Relaxed structures from a DFT study of SiCl adsorbed on Ru(0001)

They can include metastable forms and reference structures, such as a clean host or a free molecule. Learned potentials proposed many of the starting structures, and made any amorphous part.

A slab (ClRu64Si), relaxed in rev-vdW-DF2 with the first 32 atoms held:
66
Lattice="10.8425 0 0 -5.4212 9.3898 0 0 0 22.5" pbc="T T F"
Ru 0 1.565 6
Ru 2.711 1.565 6
Ru 5.421 1.565 6
Ru 8.132 1.565 6
Ru -1.355 3.912 6
Ru 1.355 3.912 6
Ru 4.066 3.912 6
Ru 6.777 3.912 6
Ru -2.711 6.26 6
Ru 0 6.26 6
Ru 2.711 6.26 6
Ru 5.421 6.26 6
Ru -4.066 8.607 6
Ru -1.355 8.607 6
Ru 1.355 8.607 6
Ru 4.066 8.607 6
Ru 1.355 0.783 8.138
Ru 4.066 0.783 8.138
Ru 6.777 0.783 8.138
Ru 9.487 0.783 8.138
Ru 0 3.13 8.138
Ru 2.711 3.13 8.138
Ru 5.421 3.13 8.138
Ru 8.132 3.13 8.138
Ru -1.355 5.477 8.138
Ru 1.355 5.477 8.138
Ru 4.066 5.477 8.138
Ru 6.777 5.477 8.138
Ru -2.711 7.825 8.138
Ru 0 7.825 8.138
Ru 2.711 7.825 8.138
Ru 5.421 7.825 8.138
Ru -0.003 1.567 10.278
Ru 2.714 1.56 10.258
Ru 5.431 1.56 10.26
Ru 8.146 1.565 10.278
Ru -1.348 3.9 10.278
Ru 1.361 3.906 10.27
Ru 4.072 3.908 10.269
Ru 6.784 3.908 10.267
Ru -2.702 6.254 10.26
Ru 0 6.252 10.261
Ru 2.715 6.258 10.268
Ru 5.428 6.257 10.269
Ru -4.06 8.607 10.258
Ru -1.35 8.604 10.279
Ru 1.362 8.611 10.261
Ru 4.074 8.605 10.27
Ru 1.345 0.788 12.333
Ru 6.796 0.79 12.334
Ru 9.489 0.771 12.336
Ru 0.011 3.134 12.336
Ru 2.714 3.123 12.333
Ru 5.423 3.127 12.332
Ru 8.13 3.131 12.334
Ru -1.353 5.457 12.334
Ru 1.355 5.481 12.332
Ru 4.066 5.477 12.328
Ru 6.78 5.477 12.332
Ru 2.707 7.824 12.332
Ru 5.429 7.825 12.333
Ru 4.069 0.867 12.379
Ru -2.783 7.78 12.378
Ru 0.077 7.78 12.376
Si -1.354 8.606 14.073
Cl -1.347 8.606 16.13

A slab (ClRu64Si), relaxed in rev-vdW-DF2 with the first 32 atoms held:
66
Lattice="10.8425 0 0 -5.4212 9.3898 0 0 0 22.5" pbc="T T F"
Ru 0 1.565 6
Ru 2.711 1.565 6
Ru 5.421 1.565 6
Ru 8.132 1.565 6
Ru -1.355 3.912 6
Ru 1.355 3.912 6
Ru 4.066 3.912 6
Ru 6.777 3.912 6
Ru -2.711 6.26 6
Ru 0 6.26 6
Ru 2.711 6.26 6
Ru 5.421 6.26 6
Ru -4.066 8.607 6
Ru -1.355 8.607 6
Ru 1.355 8.607 6
Ru 4.066 8.607 6
Ru 1.355 0.783 8.138
Ru 4.066 0.783 8.138
Ru 6.777 0.783 8.138
Ru 9.487 0.783 8.138
Ru 0 3.13 8.138
Ru 2.711 3.13 8.138
Ru 5.421 3.13 8.138
Ru 8.132 3.13 8.138
Ru -1.355 5.477 8.138
Ru 1.355 5.477 8.138
Ru 4.066 5.477 8.138
Ru 6.777 5.477 8.138
Ru -2.711 7.825 8.138
Ru 0 7.825 8.138
Ru 2.711 7.825 8.138
Ru 5.421 7.825 8.138
Ru 4.071 3.898 10.242
Ru -4.051 8.61 10.242
Ru 1.351 8.61 10.239
Ru 0.008 1.56 10.271
Ru 2.718 1.561 10.273
Ru 5.428 1.561 10.275
Ru 8.137 1.561 10.272
Ru -1.35 3.909 10.269
Ru 1.363 3.908 10.271
Ru 6.781 3.906 10.271
Ru -2.702 6.259 10.271
Ru 0.005 6.258 10.272
Ru 2.717 6.256 10.267
Ru 5.424 6.258 10.266
Ru -1.348 8.603 10.275
Ru 4.072 8.603 10.267
Ru 1.357 0.787 12.33
Ru 4.069 0.781 12.332
Ru 6.784 0.787 12.329
Ru 9.489 0.793 12.339
Ru 0.001 3.129 12.33
Ru 2.708 3.127 12.33
Ru 5.429 3.131 12.328
Ru 8.131 3.129 12.332
Ru -1.355 5.479 12.332
Ru 1.347 5.471 12.339
Ru 6.789 5.47 12.336
Ru -2.708 7.817 12.328
Ru 0 7.816 12.329
Ru 4.073 5.433 12.378
Ru 2.674 7.846 12.374
Ru 5.463 7.841 12.378
Si 4.063 7.044 14.124
Cl 4.062 7.044 16.178

A slab (ClRu64Si), relaxed in rev-vdW-DF2 with the first 32 atoms held:
66
Lattice="10.8425 0 0 -5.4212 9.3898 0 0 0 22.5" pbc="T T F"
Ru 0 1.565 6
Ru 2.711 1.565 6
Ru 5.421 1.565 6
Ru 8.132 1.565 6
Ru -1.355 3.912 6
Ru 1.355 3.912 6
Ru 4.066 3.912 6
Ru 6.777 3.912 6
Ru -2.711 6.26 6
Ru 0 6.26 6
Ru 2.711 6.26 6
Ru 5.421 6.26 6
Ru -4.066 8.607 6
Ru -1.355 8.607 6
Ru 1.355 8.607 6
Ru 4.066 8.607 6
Ru 1.355 0.783 8.138
Ru 4.066 0.783 8.138
Ru 6.777 0.783 8.138
Ru 9.487 0.783 8.138
Ru 0 3.13 8.138
Ru 2.711 3.13 8.138
Ru 5.421 3.13 8.138
Ru 8.132 3.13 8.138
Ru -1.355 5.477 8.138
Ru 1.355 5.477 8.138
Ru 4.066 5.477 8.138
Ru 6.777 5.477 8.138
Ru -2.711 7.825 8.138
Ru 0 7.825 8.138
Ru 2.711 7.825 8.138
Ru 5.421 7.825 8.138
Ru 0.005 1.571 10.259
Ru 2.72 1.558 10.276
Ru 5.429 1.564 10.28
Ru 8.142 1.563 10.274
Ru -1.341 3.905 10.258
Ru 1.366 3.911 10.281
Ru 4.07 3.908 10.277
Ru 6.781 3.905 10.259
Ru -2.706 6.255 10.264
Ru 0.004 6.26 10.274
Ru 2.715 6.254 10.276
Ru 5.426 6.254 10.268
Ru -4.061 8.602 10.265
Ru -1.347 8.604 10.265
Ru 1.364 8.604 10.278
Ru 4.066 8.603 10.259
Ru 1.352 0.778 12.328
Ru 4.042 0.787 12.327
Ru 0.027 3.14 12.335
Ru 2.714 3.117 12.332
Ru 5.397 3.148 12.33
Ru -1.359 5.475 12.329
Ru 1.351 5.481 12.332
Ru 4.073 5.479 12.329
Ru 6.777 5.479 12.328
Ru -2.711 7.822 12.327
Ru -0.006 7.794 12.327
Ru 2.718 7.786 12.33
Ru 5.427 7.82 12.329
Ru 6.71 0.741 12.403
Ru 9.574 0.706 12.377
Ru 8.115 3.241 12.381
Si 8.379 1.702 14.109
Cl 6.561 0.655 14.907
